Relaxed crystal structures

MgF2 (P42/mnm), relaxed in SCAN:
{"group": "P4_2/mnm", "cell": {"a": 4.597, "c": 3.026}, "sites": [["Mg", "2a", 0, 0, 0], ["F", "4f", 0.3029, 0.3029, 0]]}

SbO2F (C2/c), relaxed in r2SCAN:
{"group": "C2/c", "cell": {"a": 9.114, "b": 4.899, "c": 5.252, "beta": 120.86}, "sites": [["Sb", "4c", 0.25, 0.25, 0], ["F", "4e", 0, 0.8855, 0.25], ["O", "8f", 0.1867, 0.5707, 0.7545]]}

SbO2F (P21/c), relaxed in r2SCAN:
{"group": "P2_1/c", "cell": {"a": 7.719, "b": 4.764, "c": 5.474, "beta": 95.92}, "sites": [["Sb", "4e", 0.1796, 0.0138, 0.1814], ["O", "4e", 0.0708, 0.6811, 0.3662], ["O", "4e", 0.2517, 0.1805, 0.4888], ["F", "4e", 0.3839, 0.6904, 0.6751]]}

Cs2IF (R-3m), relaxed in r2SCAN:
{"group": "R-3m", "cell": {"a": 4.735, "c": 24.674}, "sites": [["F", "3a", 0, 0, 0], ["I", "3b", 0, 0, 0.5], ["Cs", "6c", 0, 0, 0.2717]]}

K2IF (P4/nmm), relaxed in r2SCAN:
{"group": "P4/nmm", "origin": 2, "cell": {"a": 5.005, "c": 9.933}, "sites": [["K", "2a", 0.75, 0.25, 0], ["K", "2c", 0.25, 0.25, 0.3324], ["I", "2c", 0.25, 0.25, 0.6928], ["F", "2c", 0.25, 0.25, 0.08]]}

SiI2F2 (Fmm2), relaxed in SCAN:
{"group": "Fmm2", "cell": {"a": 8.533, "b": 14.49, "c": 5.161}, "sites": [["Si", "4a", 0, 0, 0], ["I", "8c", 0, 0.1409, 0.2485], ["F", "8d", 0.1478, 0, 0.8159]]}

Cs2IF (P4/nmm), relaxed in r2SCAN:
{"group": "P4/nmm", "origin": 2, "cell": {"a": 5.563, "c": 10.955}, "sites": [["Cs", "2a", 0.75, 0.25, 0], ["Cs", "2c", 0.25, 0.25, 0.3382], ["I", "2c", 0.25, 0.25, 0.703], ["F", "2c", 0.25, 0.25, 0.087]]}
